Relaxed structures: amorphous Hf0.5Sn0.5O1.22N0.52 on GaN

The learned potential PET-MAD made the insulator by melting and quenching. DFT then relaxed each cell, the stacks only partly.

A periodic stack with two interfaces, and hydrogen caps where the channel is cut (Ga120H18Hf21N144O57Sn21), relaxed in r2SCAN:
381
Lattice="9.5674 5.5237 0 -9.5674 5.5237 0 0 0 47.0046" pbc="T T T"
Ga -1.609 2.74 0.018
Ga 6.377 5.514 0.027
Ga -4.794 8.276 0.013
Ga 1.578 8.316 0.013
Ga -3.2 5.515 0.052
Ga 3.204 5.548 0.12
Ga -0.03 5.556 0.084
N 3.176 1.849 0.637
N -1.605 4.59 0.635
N 1.582 4.593 0.604
N -3.176 7.364 0.623
N 6.37 7.356 0.644
N -1.6 10.119 0.632
N -0.023 1.839 0.65
N -7.985 4.621 0.665
N -4.78 4.593 0.652
N 4.772 4.587 0.666
N -0.007 7.386 0.65
N 3.174 7.388 0.655
Ga -0.003 1.836 2.592
Ga 3.188 1.84 2.584
Ga -7.975 4.61 2.59
Ga -4.787 4.601 2.589
Ga -1.601 4.598 2.604
Ga 1.593 4.595 2.591
Ga 4.787 4.597 2.611
Ga -3.182 7.37 2.58
Ga -0.003 7.379 2.595
Ga 3.187 7.379 2.602
Ga 6.375 7.364 2.591
Ga -1.591 10.124 2.575
N 0 0 3.237
N -4.784 2.762 3.237
N -1.595 2.762 3.237
N 1.595 2.762 3.237
N 4.784 2.762 3.237
N -6.378 5.524 3.237
N -3.189 5.524 3.237
N 0 5.524 3.237
N 3.189 5.524 3.237
N 6.378 5.524 3.237
N -1.595 8.286 3.237
N 1.595 8.286 3.237
Ga 0 0 5.194
Ga -4.784 2.762 5.194
Ga -1.595 2.762 5.194
Ga 1.595 2.762 5.194
Ga 4.784 2.762 5.194
Ga -6.378 5.524 5.194
Ga -3.189 5.524 5.194
Ga 0 5.524 5.194
Ga 3.189 5.524 5.194
Ga 6.378 5.524 5.194
Ga -1.595 8.286 5.194
Ga 1.595 8.286 5.194
N -3.189 1.841 5.835
N 0 1.841 5.835
N 3.189 1.841 5.835
N -7.973 4.603 5.835
N -4.784 4.603 5.835
N -1.595 4.603 5.835
N 1.595 4.603 5.835
N 4.784 4.603 5.835
N 7.973 4.603 5.835
N -3.189 7.365 5.835
N 0 7.365 5.835
N 3.189 7.365 5.835
Ga -3.189 1.841 7.792
Ga 0 1.841 7.792
Ga 3.189 1.841 7.792
Ga -7.973 4.603 7.792
Ga -4.784 4.603 7.792
Ga -1.595 4.603 7.792
Ga 1.595 4.603 7.792
Ga 4.784 4.603 7.792
Ga 7.973 4.603 7.792
Ga -3.189 7.365 7.792
Ga 0 7.365 7.792
Ga 3.189 7.365 7.792
N 0 0 8.432
N -4.784 2.762 8.432
N -1.595 2.762 8.432
N 1.595 2.762 8.432
N 4.784 2.762 8.432
N -6.378 5.524 8.432
N -3.189 5.524 8.432
N 0 5.524 8.432
N 3.189 5.524 8.432
N 6.378 5.524 8.432
N -1.595 8.286 8.432
N 1.595 8.286 8.432
Ga 0 0 10.389
Ga -4.784 2.762 10.389
Ga -1.595 2.762 10.389
Ga 1.595 2.762 10.389
Ga 4.784 2.762 10.389
Ga -6.378 5.524 10.389
Ga -3.189 5.524 10.389
Ga 0 5.524 10.389
Ga 3.189 5.524 10.389
Ga 6.378 5.524 10.389
Ga -1.595 8.286 10.389
Ga 1.595 8.286 10.389
N -3.189 1.841 11.029
N 0 1.841 11.029
N 3.189 1.841 11.029
N -7.973 4.603 11.029
N -4.784 4.603 11.029
N -1.595 4.603 11.029
N 1.595 4.603 11.029
N 4.784 4.603 11.029
N 7.973 4.603 11.029
N -3.189 7.365 11.029
N 0 7.365 11.029
N 3.189 7.365 11.029
H -3.189 1.841 12.049
H 0 1.841 12.049
H 3.189 1.841 12.049
H -7.973 4.603 12.049
H -1.595 4.603 12.049
H 4.784 4.603 12.049
H -3.189 7.365 12.049
H 0 7.365 12.049
H 3.189 7.365 12.049
H -3.189 1.841 16.009
H 0 1.841 16.009
H 3.189 1.841 16.009
H -7.973 4.603 16.009
H -1.595 4.603 16.009
H 4.784 4.603 16.009
H -3.189 7.365 16.009
H 0 7.365 16.009
H 3.189 7.365 16.009
N -3.189 1.841 17.029
N 0 1.841 17.029
N 3.189 1.841 17.029
N -7.973 4.603 17.029
N -4.784 4.603 17.029
N -1.595 4.603 17.029
N 1.595 4.603 17.029
N 4.784 4.603 17.029
N 7.973 4.603 17.029
N -3.189 7.365 17.029
N 0 7.365 17.029
N 3.189 7.365 17.029
Ga 0 0 17.669
Ga -4.784 2.762 17.669
Ga -1.595 2.762 17.669
Ga 1.595 2.762 17.669
Ga 4.784 2.762 17.669
Ga -6.378 5.524 17.669
Ga -3.189 5.524 17.669
Ga 0 5.524 17.669
Ga 3.189 5.524 17.669
Ga 6.378 5.524 17.669
Ga -1.595 8.286 17.669
Ga 1.595 8.286 17.669
N 0 0 19.626
N -4.784 2.762 19.626
N -1.595 2.762 19.626
N 1.595 2.762 19.626
N 4.784 2.762 19.626
N -6.378 5.524 19.626
N -3.189 5.524 19.626
N 0 5.524 19.626
N 3.189 5.524 19.626
N 6.378 5.524 19.626
N -1.595 8.286 19.626
N 1.595 8.286 19.626
Ga -3.189 1.841 20.266
Ga 0 1.841 20.266
Ga 3.189 1.841 20.266
Ga -7.973 4.603 20.266
Ga -4.784 4.603 20.266
Ga -1.595 4.603 20.266
Ga 1.595 4.603 20.266
Ga 4.784 4.603 20.266
Ga 7.973 4.603 20.266
Ga -3.189 7.365 20.266
Ga 0 7.365 20.266
Ga 3.189 7.365 20.266
N -3.189 1.841 22.223
N 0 1.841 22.223
N 3.189 1.841 22.223
N -7.973 4.603 22.223
N -4.784 4.603 22.223
N -1.595 4.603 22.223
N 1.595 4.603 22.223
N 4.784 4.603 22.223
N 7.973 4.603 22.223
N -3.189 7.365 22.223
N 0 7.365 22.223
N 3.189 7.365 22.223
Ga 0 0 22.863
Ga -4.784 2.762 22.863
Ga -1.595 2.762 22.863
Ga 1.595 2.762 22.863
Ga 4.784 2.762 22.863
Ga -6.378 5.524 22.863
Ga -3.189 5.524 22.863
Ga 0 5.524 22.863
Ga 3.189 5.524 22.863
Ga 6.378 5.524 22.863
Ga -1.595 8.286 22.863
Ga 1.595 8.286 22.863
N 0 0 24.82
N -4.784 2.762 24.82
N -1.595 2.762 24.82
N 1.595 2.762 24.82
N 4.784 2.762 24.82
N -6.378 5.524 24.82
N -3.189 5.524 24.82
N 0 5.524 24.82
N 3.189 5.524 24.82
N 6.378 5.524 24.82
N -1.595 8.286 24.82
N 1.595 8.286 24.82
Ga -0.001 7.361 25.443
Ga 3.192 7.364 25.442
Ga -3.187 1.845 25.466
Ga -0.003 1.844 25.483
Ga 3.191 1.845 25.498
Ga -7.965 4.613 25.468
Ga -4.789 4.609 25.488
Ga -1.6 4.602 25.475
Ga 1.591 4.597 25.458
Ga 4.795 4.593 25.458
Ga -3.196 7.364 25.472
Ga -1.586 10.131 25.455
N -0.008 1.84 27.436
N -7.939 4.626 27.413
N -1.612 4.598 27.415
N 1.608 4.583 27.399
N 4.84 4.571 27.402
N 3.198 7.344 27.371
N -3.194 7.354 27.423
N -0.005 7.357 27.368
N 6.375 7.364 27.416
N -1.557 10.131 27.413
N 3.199 1.854 27.461
N -4.797 4.608 27.473
Ga 3.223 5.485 27.946
Ga 0.019 5.513 28.045
Ga 6.417 5.522 28.009
Ga -1.586 8.279 27.976
Ga 1.584 8.285 27.974
Ga 4.767 8.272 28.032
Ga -1.6 2.769 28.097
Ga 1.588 2.765 28.091
Ga -9.531 5.524 28.059
Ga -6.378 5.546 28.142
Ga -3.191 5.516 28.075
Ga -4.766 8.274 28.135
O 3.43 5.444 29.782
O 1.71 8.237 29.765
O -1.583 8.303 29.843
O -1.748 2.743 29.93
O 1.426 2.712 29.941
N -0.039 5.543 29.89
O 6.543 5.502 29.911
O 4.708 8.12 29.903
O 0.152 10.931 29.926
O -3.299 5.719 29.961
O -6.354 5.788 30.024
O -4.703 8.322 29.999
Sn -1.563 6.486 30.85
Hf 2.953 7.222 30.814
Sn -3.202 1.853 30.91
Sn 4.879 4.537 30.981
Sn 1.529 0.974 31.136
Sn 0.499 4.232 31.328
Hf -1.038 9.749 31.269
Hf -4.752 6.076 31.459
O 1.931 5.666 31.953
N 4.781 6.363 32.02
O 6.776 4.376 32.223
O -0.601 8.022 32.213
O 0.029 0.036 32.422
O -3.228 7.106 32.384
N 1.061 2.61 32.498
N -1.171 5.173 32.459
O 2.563 8.273 32.467
O 4.201 3.353 32.583
O -4.288 4.446 32.585
N -6.535 6.088 32.733
N -2.282 2.105 32.784
Sn -0.416 1.692 33.634
Hf -3.568 8.694 33.701
Hf -2.567 4.054 33.755
Hf -6.406 4.158 33.756
Sn 2.445 6.33 33.76
Hf -1.01 6.826 33.812
Hf 2.839 2.462 33.851
Hf 5.713 6.671 33.911
O -0.659 3.634 34.609
N 3.896 7.531 34.556
N 2.703 4.473 34.725
N 0.68 6.478 34.835
O -1.867 8.465 34.816
O -2.542 5.804 34.852
O 1.615 9.367 34.898
N 5.841 4.93 34.96
O -3.288 2.677 35.195
O 8.676 6.021 35.226
N -4.97 7.824 35.172
O 1.302 2.08 35.306
O -5.175 4.651 35.448
Hf 0.875 4.383 35.788
Sn -4.088 6.221 36.143
Hf 4.296 4.326 36.186
Hf 7.596 4.55 36.296
Hf 1.039 8.112 36.361
Sn 4.403 8.239 36.418
Hf 0.12 1.444 36.879
O -0.421 9.186 37.105
O 2.464 3.647 37.191
O 4.078 6.038 37.27
O 2.664 8.419 37.34
N 0.933 5.982 37.394
N -0.502 3.294 37.473
O 6.02 3.77 37.479
O -2.612 5.913 37.628
O 7.834 6.253 37.633
O -3.985 3.418 37.844
O -5.201 6.34 37.925
O 1.426 1.038 38.299
Sn -2.319 2.525 38.418
Sn -0.668 5.202 38.439
Sn 2.972 2.173 38.51
Sn 2.61 5.558 38.683
Sn -3.809 5.386 39.268
Sn 5.746 3.522 39.516
N 3.694 3.769 39.557
N -2.028 4.207 39.742
O 6.264 7.199 40.016
O -3.579 7.183 40.112
N 0.547 5.24 40.185
N 3.008 6.885 40.177
O -5.035 4.243 40.3
O 7.106 4.605 40.361
Hf 4.584 7.962 40.977
Sn -0.591 3.938 41.347
Sn 7.325 6.159 41.596
Sn 1.569 6.55 41.573
N -0.589 1.968 42.092
O 1.354 4.791 42.592
N 5.996 7.382 42.621
O 0.04 7.353 42.692
O 3.253 7.431 42.761
O 1.627 9.801 42.806
O -1.697 4.68 42.875
O 4.913 4.707 42.927
O 7.902 4.686 42.924
O -4.711 4.569 43.041
O -3.142 7.345 43.061
Hf -1.397 6.544 43.846
Hf -3.152 3.459 43.878
Hf 6.321 3.705 43.928
Hf 0.025 9.425 43.897
Hf -6.478 3.776 44.032
Sn 4.695 6.384 44.013
Sn -0.079 1.742 44.124
Hf -4.678 6.324 44.133
Sn 1.585 4.627 44.495
N 1.451 2.745 45.041
N -1.496 8.275 45.006
N -0.032 0.018 45.091
O -1.665 2.723 45.117
N -6.165 5.49 45.136
O -3.096 5.466 45.109
N 4.79 8.197 45.074
O 6.115 5.354 45.213
O -0.029 5.622 45.193
O 3.135 5.603 45.214
O -4.611 8.137 45.158
O 1.555 8.532 45.172
Ga -1.582 8.301 46.906
Ga 1.569 2.704 46.972
Ga -6.398 5.523 46.975
Ga 9.563 5.525 46.962
Ga 4.778 8.282 46.963

A periodic stack with two interfaces, and hydrogen caps where the channel is cut (Ga120H18Hf21N144O57Sn21), relaxed in r2SCAN:
381
Lattice="9.5674 5.5237 0 -9.5674 5.5237 0 0 0 46.8068" pbc="T T T"
Ga 1.704 2.795 -0.004
Ga -6.404 5.487 0.035
Ga 4.773 8.273 0.029
Ga -1.621 2.734 0.114
Ga -3.234 5.524 0.106
Ga -4.755 8.278 0.165
N 0.039 1.879 0.624
N 1.622 4.62 0.641
N -0.034 7.273 0.578
N 6.353 7.324 0.645
N 3.182 7.358 0.614
N -1.577 10.135 0.582
N 1.533 10.099 0.623
N -4.8 4.571 0.682
N -1.654 4.57 0.682
N 4.785 4.616 0.655
N -6.342 7.322 0.687
N -3.156 7.358 0.69
Ga -0.001 7.347 2.545
Ga 0.013 1.845 2.59
Ga -4.789 4.596 2.615
Ga -1.592 4.607 2.613
Ga 1.6 4.613 2.57
Ga 4.777 4.619 2.597
Ga 7.977 4.606 2.565
Ga -6.38 7.357 2.619
Ga -3.178 7.366 2.627
Ga 3.183 7.36 2.564
Ga 6.368 7.358 2.603
Ga 1.58 10.116 2.573
N 0 0 3.237
N -4.784 2.762 3.237
N -1.595 2.762 3.237
N 1.595 2.762 3.237
N 4.784 2.762 3.237
N -6.378 5.524 3.237
N -3.189 5.524 3.237
N 0 5.524 3.237
N 3.189 5.524 3.237
N 6.378 5.524 3.237
N -1.595 8.286 3.237
N 1.595 8.286 3.237
Ga 0 0 5.194
Ga -4.784 2.762 5.194
Ga -1.595 2.762 5.194
Ga 1.595 2.762 5.194
Ga 4.784 2.762 5.194
Ga -6.378 5.524 5.194
Ga -3.189 5.524 5.194
Ga 0 5.524 5.194
Ga 3.189 5.524 5.194
Ga 6.378 5.524 5.194
Ga -1.595 8.286 5.194
Ga 1.595 8.286 5.194
N -3.189 1.841 5.835
N 0 1.841 5.835
N 3.189 1.841 5.835
N -7.973 4.603 5.835
N -4.784 4.603 5.835
N -1.595 4.603 5.835
N 1.595 4.603 5.835
N 4.784 4.603 5.835
N 7.973 4.603 5.835
N -3.189 7.365 5.835
N 0 7.365 5.835
N 3.189 7.365 5.835
Ga -3.189 1.841 7.792
Ga 0 1.841 7.792
Ga 3.189 1.841 7.792
Ga -7.973 4.603 7.792
Ga -4.784 4.603 7.792
Ga -1.595 4.603 7.792
Ga 1.595 4.603 7.792
Ga 4.784 4.603 7.792
Ga 7.973 4.603 7.792
Ga -3.189 7.365 7.792
Ga 0 7.365 7.792
Ga 3.189 7.365 7.792
N 0 0 8.432
N -4.784 2.762 8.432
N -1.595 2.762 8.432
N 1.595 2.762 8.432
N 4.784 2.762 8.432
N -6.378 5.524 8.432
N -3.189 5.524 8.432
N 0 5.524 8.432
N 3.189 5.524 8.432
N 6.378 5.524 8.432
N -1.595 8.286 8.432
N 1.595 8.286 8.432
Ga 0 0 10.389
Ga -4.784 2.762 10.389
Ga -1.595 2.762 10.389
Ga 1.595 2.762 10.389
Ga 4.784 2.762 10.389
Ga -6.378 5.524 10.389
Ga -3.189 5.524 10.389
Ga 0 5.524 10.389
Ga 3.189 5.524 10.389
Ga 6.378 5.524 10.389
Ga -1.595 8.286 10.389
Ga 1.595 8.286 10.389
N -3.189 1.841 11.029
N 0 1.841 11.029
N 3.189 1.841 11.029
N -7.973 4.603 11.029
N -4.784 4.603 11.029
N -1.595 4.603 11.029
N 1.595 4.603 11.029
N 4.784 4.603 11.029
N 7.973 4.603 11.029
N -3.189 7.365 11.029
N 0 7.365 11.029
N 3.189 7.365 11.029
H -3.189 1.841 12.049
H 0 1.841 12.049
H 3.189 1.841 12.049
H -7.973 4.603 12.049
H -1.595 4.603 12.049
H 4.784 4.603 12.049
H -3.189 7.365 12.049
H 0 7.365 12.049
H 3.189 7.365 12.049
H -3.189 1.841 16.009
H 0 1.841 16.009
H 3.189 1.841 16.009
H -7.973 4.603 16.009
H -1.595 4.603 16.009
H 4.784 4.603 16.009
H -3.189 7.365 16.009
H 0 7.365 16.009
H 3.189 7.365 16.009
N -3.189 1.841 17.029
N 0 1.841 17.029
N 3.189 1.841 17.029
N -7.973 4.603 17.029
N -4.784 4.603 17.029
N -1.595 4.603 17.029
N 1.595 4.603 17.029
N 4.784 4.603 17.029
N 7.973 4.603 17.029
N -3.189 7.365 17.029
N 0 7.365 17.029
N 3.189 7.365 17.029
Ga 0 0 17.669
Ga -4.784 2.762 17.669
Ga -1.595 2.762 17.669
Ga 1.595 2.762 17.669
Ga 4.784 2.762 17.669
Ga -6.378 5.524 17.669
Ga -3.189 5.524 17.669
Ga 0 5.524 17.669
Ga 3.189 5.524 17.669
Ga 6.378 5.524 17.669
Ga -1.595 8.286 17.669
Ga 1.595 8.286 17.669
N 0 0 19.626
N -4.784 2.762 19.626
N -1.595 2.762 19.626
N 1.595 2.762 19.626
N 4.784 2.762 19.626
N -6.378 5.524 19.626
N -3.189 5.524 19.626
N 0 5.524 19.626
N 3.189 5.524 19.626
N 6.378 5.524 19.626
N -1.595 8.286 19.626
N 1.595 8.286 19.626
Ga -3.189 1.841 20.266
Ga 0 1.841 20.266
Ga 3.189 1.841 20.266
Ga -7.973 4.603 20.266
Ga -4.784 4.603 20.266
Ga -1.595 4.603 20.266
Ga 1.595 4.603 20.266
Ga 4.784 4.603 20.266
Ga 7.973 4.603 20.266
Ga -3.189 7.365 20.266
Ga 0 7.365 20.266
Ga 3.189 7.365 20.266
N -3.189 1.841 22.223
N 0 1.841 22.223
N 3.189 1.841 22.223
N -7.973 4.603 22.223
N -4.784 4.603 22.223
N -1.595 4.603 22.223
N 1.595 4.603 22.223
N 4.784 4.603 22.223
N 7.973 4.603 22.223
N -3.189 7.365 22.223
N 0 7.365 22.223
N 3.189 7.365 22.223
Ga 0 0 22.863
Ga -4.784 2.762 22.863
Ga -1.595 2.762 22.863
Ga 1.595 2.762 22.863
Ga 4.784 2.762 22.863
Ga -6.378 5.524 22.863
Ga -3.189 5.524 22.863
Ga 0 5.524 22.863
Ga 3.189 5.524 22.863
Ga 6.378 5.524 22.863
Ga -1.595 8.286 22.863
Ga 1.595 8.286 22.863
N 0 0 24.82
N -4.784 2.762 24.82
N -1.595 2.762 24.82
N 1.595 2.762 24.82
N 4.784 2.762 24.82
N -6.378 5.524 24.82
N -3.189 5.524 24.82
N 0 5.524 24.82
N 3.189 5.524 24.82
N 6.378 5.524 24.82
N -1.595 8.286 24.82
N 1.595 8.286 24.82
Ga -3.192 1.85 25.474
Ga -0.002 1.845 25.453
Ga 3.186 1.842 25.465
Ga -4.784 4.601 25.467
Ga -1.586 4.605 25.465
Ga 1.595 4.608 25.471
Ga 4.783 4.61 25.47
Ga 7.966 4.603 25.456
Ga -3.187 7.366 25.452
Ga 0.008 7.363 25.478
Ga 3.19 7.375 25.476
Ga 1.595 10.125 25.461
N -3.191 1.879 27.423
N -0.013 1.854 27.394
N 3.186 1.852 27.413
N -7.976 4.624 27.409
N -4.779 4.626 27.424
N -1.571 4.621 27.42
N 1.603 4.625 27.421
N 4.786 4.633 27.43
N 7.954 4.606 27.403
N -3.174 7.375 27.396
N 0.017 7.369 27.431
N 3.195 7.405 27.412
Ga -0.008 0.016 27.993
Ga -1.584 2.782 28.033
Ga 4.806 2.781 28.022
Ga -6.382 5.531 28.02
Ga -3.182 5.544 28.018
Ga 3.189 5.561 28.047
Ga -1.591 8.291 28.02
Ga -4.791 2.791 28.118
Ga 1.576 2.778 28.064
Ga 0.021 5.532 28.085
Ga 6.38 5.552 28.053
Ga 1.606 8.311 28.109
O 9.311 5.461 29.83
O -4.737 8.187 29.842
N 1.512 2.737 29.939
O -1.508 2.811 29.937
O -2.978 5.477 29.864
O -6.38 5.558 29.937
O 3.158 5.828 29.886
O 6.398 5.778 29.897
O -1.509 8.171 29.884
N -4.825 2.888 30.032
O 0.102 5.48 29.991
N 1.603 8.432 30.002
Sn 3.206 1.958 30.606
Sn -3.233 3.772 31.041
Sn -0.044 9.242 30.958
Hf -1.553 0.95 31.108
Sn 4.794 6.506 31.061
Hf -6.492 3.864 31.237
Hf 1.643 6.432 31.196
Hf -1.73 6.539 31.172
Hf 0.203 3.584 31.295
O -3.123 1.952 32.006
O -1.624 4.615 31.986
O -0.033 7.374 31.992
O 3.139 7.5 32.081
O -4.764 4.733 32.203
O -0.158 1.835 32.258
N 1.616 4.665 32.317
N 4.774 4.928 32.319
N -1.344 10.246 32.301
O 1.46 10.151 32.295
N -3.069 7.343 32.462
O 3.52 2.101 32.604
Sn 6.427 3.83 32.773
Hf 3.225 4.023 33.319
Sn -4.513 6.298 33.47
Hf 0.223 10.838 33.86
O 5.495 3.627 34.578
O -6.2 5.848 34.708
N 4.694 8.128 34.728
O 0.569 1.335 35.01
O 1.387 9.467 35.011
O -1.09 9.67 34.951
O 2.472 3.942 35.151
N -3.753 5.998 35.34
Sn -6.227 3.805 35.501
O 7.166 6.259 35.523
Sn -3.14 2.539 35.756
Sn 0.868 3.078 35.873
N -1.287 3.667 36.004
Sn -1.912 5.692 35.995
Sn 6.405 4.521 36.104
Hf -0.05 8.874 36.444
Sn -5.59 6.582 36.544
O -0.309 6.787 36.573
O 1.823 7.969 37.22
O -2.028 8.763 37.248
N 4.875 5.277 37.257
O -4.534 8.052 37.334
N 2.261 2.214 37.438
N -5.829 4.738 37.399
O 0.681 4.383 37.454
O 0.58 10.343 37.699
N -3.322 2.828 37.816
O -2.481 5.571 37.959
Sn 3.681 3.884 38.215
Hf 1.041 6.247 38.207
Hf -1.218 3.767 38.37
Sn 4.943 6.857 38.544
Sn 0.882 1.125 38.706
Hf 2.219 9.364 38.766
Hf -4.222 4.513 38.925
Hf -3.037 7.722 38.939
N 2.957 5.758 39.168
N -0.745 2.078 39.445
O -4.358 6.34 39.514
O 3.983 8.525 39.503
O -0.105 5.115 39.557
O 5.038 3.51 39.736
N 1.074 7.87 39.792
N -7.619 5.509 39.923
O -1.962 9.378 39.915
O -2.485 3.993 40.188
O 5.972 6.41 40.228
O -1.73 6.976 40.427
Sn 2.33 6.669 41.003
Sn -0.501 8.486 41.034
Sn -2.147 2.115 41.137
Hf 6.091 4.516 41.148
Sn -1.02 5.282 41.356
Sn -7.961 5.57 41.89
N 0.697 6.196 42.155
O -6.372 4.57 42.334
O 1.042 1.829 42.432
O -1.064 3.437 42.445
O 7.193 5.924 42.392
N 0.073 9.838 42.404
O 4.563 4.833 42.463
O -2.487 8.807 42.52
O -3.546 2.673 42.621
O 3.378 7.31 42.56
O -2.449 5.699 42.721
O -4.969 7.589 42.786
Hf 5.082 6.479 43.597
Hf -3.305 7.303 43.743
Hf 3.603 3.417 43.91
Hf -2.673 4.013 43.91
Hf -1.42 10.167 43.856
Hf 3.131 9.075 44.001
Hf 0.209 2.513 44.113
Sn 1.326 6.153 44.158
N 3.345 5.475 44.748
N -0.123 4.842 44.834
N 1.537 8.079 44.834
O -0.195 0.427 44.865
N 1.992 2.729 44.934
O -4.685 2.763 44.887
O 6.394 5.543 44.88
O -1.772 8.424 44.919
O -1.708 2.698 45.046
O -3.362 5.574 45.045
O -6.449 5.131 45.079
O -4.541 8.365 45.135
Ga -0.058 5.364 46.698
Ga 3.207 5.52 46.694
Ga 1.543 8.24 46.718
Ga 0.017 0.056 46.761
Ga 6.366 5.496 46.773
Ga -1.583 8.262 46.786
